Relaxed crystal structures

Sc4Bi3Se (P-6m2), relaxed in r2SCAN+rVV10:
{"group": "P-6m2", "cell": {"a": 4.137, "c": 13.806}, "sites": [["Sc", "2g", 0, 0, 0.1148], ["Sc", "2g", 0, 0, 0.3703], ["Se", "1c", "1/3", "2/3", 0], ["Bi", "2i", "2/3", "1/3", 0.2423], ["Bi", "1d", "1/3", "2/3", 0.5]]}

Sc3SiSe2 (P-3m1), relaxed in r2SCAN+rVV10:
{"group": "P-3m1", "cell": {"a": 3.85, "c": 9.54}, "sites": [["Si", "1a", 0, 0, 0], ["Sc", "2d", "1/3", "2/3", 0.1536], ["Se", "2d", "1/3", "2/3", 0.665], ["Sc", "1b", 0, 0, 0.5]]}

Sc5BSe4 (I4/m), relaxed in r2SCAN+rVV10:
{"group": "I4/m", "cell": {"a": 8.497, "c": 5.332}, "sites": [["Sc", "2a", 0, 0, 0], ["Sc", "8h", 0.2365, 0.4095, 0], ["B", "2b", 0, 0, 0.5], ["Se", "8h", 0.0931, 0.6957, 0]]}

Sc4Bi3Se (P4/mmm), relaxed in r2SCAN+rVV10:
{"group": "P4/mmm", "cell": {"a": 4.15, "c": 11.714}, "sites": [["Sc", "1a", 0, 0, 0], ["Se", "1c", 0.5, 0.5, 0], ["Sc", "2h", 0.5, 0.5, 0.2346], ["Bi", "2g", 0, 0, 0.2477], ["Sc", "1b", 0, 0, 0.5], ["Bi", "1d", 0.5, 0.5, 0.5]]}

Sc5BSe4 (R-3m), relaxed in r2SCAN+rVV10:
{"group": "R-3m", "cell": {"a": 3.752, "c": 47.321}, "sites": [["B", "3a", 0, 0, 0], ["Sc", "6c", 0, 0, 0.098], ["Se", "6c", 0, 0, 0.2008], ["Sc", "6c", 0, 0, 0.3079], ["Se", "6c", 0, 0, 0.3981], ["Sc", "3b", 0, 0, 0.5]]}
